Relaxed crystal structures

VPt2 (Immm), relaxed in PBE:
{"group": "Immm", "cell": {"a": 2.742, "b": 3.822, "c": 8.419}, "sites": [["V", "2a", 0, 0, 0], ["Pt", "4i", 0, 0, 0.3396]]}

VPt (Pmma), relaxed in PBE:
{"group": "Pmma", "cell": {"a": 4.453, "b": 2.701, "c": 4.795}, "sites": [["V", "2e", 0.25, 0, 0.3283], ["Pt", "2f", 0.25, 0.5, 0.8212]]}

V8Pt (I4/mmm), relaxed in PBE:
{"group": "I4/mmm", "cell": {"a": 8.945, "c": 3.06}, "sites": [["Pt", "2a", 0, 0, 0], ["V", "8h", 0.3286, 0.3286, 0], ["V", "8i", 0.334, 0, 0]]}

V7Pt (Pm-3), relaxed in PBE:
{"group": "Pm-3", "cell": {"a": 4.793}, "sites": [["Pt", "1a", 0, 0, 0], ["V", "1b", 0.5, 0.5, 0.5], ["V", "6f", 0.2542, 0, 0.5]]}

V9Pt (P4/m), relaxed in PBE:
{"group": "P4/m", "cell": {"a": 6.684, "c": 3.036}, "sites": [["Pt", "1a", 0, 0, 0], ["V", "1d", 0.5, 0.5, 0.5], ["V", "4j", 0.2002, 0.4012, 0], ["V", "4k", 0.3113, 0.1039, 0.5]]}

V3Pt (P4/mmm), relaxed in PBE:
{"group": "P4/mmm", "cell": {"a": 4.131, "c": 3.268}, "sites": [["Pt", "1a", 0, 0, 0], ["V", "1c", 0.5, 0.5, 0], ["V", "2e", 0, 0.5, 0.5]]}

V9Pt (P4/mmm), relaxed in PBE:
{"group": "P4/mmm", "cell": {"a": 3.011, "c": 15.034}, "sites": [["Pt", "1a", 0, 0, 0], ["V", "2h", 0.5, 0.5, 0.1099], ["V", "2g", 0, 0, 0.2022], ["V", "2h", 0.5, 0.5, 0.3001], ["V", "2g", 0, 0, 0.4019], ["V", "1d", 0.5, 0.5, 0.5]]}

V7Pt (I4/mmm), relaxed in PBE:
{"group": "I4/mmm", "cell": {"a": 4.245, "c": 12.033}, "sites": [["Pt", "2a", 0, 0, 0], ["V", "2b", 0, 0, 0.5], ["V", "8g", 0, 0.5, 0.1294], ["V", "4e", 0, 0, 0.2541]]}

V8Pt (P-3m1), relaxed in PBE:
{"group": "P-3m1", "cell": {"a": 4.278, "c": 7.704}, "sites": [["Pt", "1a", 0, 0, 0], ["V", "2d", "1/3", "2/3", 0.1181], ["V", "2d", "1/3", "2/3", 0.4477], ["V", "2d", "1/3", "2/3", 0.7765], ["V", "2c", 0, 0, 0.3382]]}

V5Pt (P-3m1), relaxed in PBE:
{"group": "P-3m1", "cell": {"a": 4.258, "c": 5.215}, "sites": [["Pt", "1a", 0, 0, 0], ["V", "2d", "1/3", "2/3", 0.1786], ["V", "2d", "1/3", "2/3", 0.6636], ["V", "1b", 0, 0, 0.5]]}

V9Pt (R-3m), relaxed in PBE:
{"group": "R-3m", "cell": {"a": 4.279, "c": 25.639}, "sites": [["Pt", "3a", 0, 0, 0], ["V", "6c", 0, 0, 0.1017], ["V", "6c", 0, 0, 0.2], ["V", "6c", 0, 0, 0.2977], ["V", "6c", 0, 0, 0.4007], ["V", "3b", 0, 0, 0.5]]}
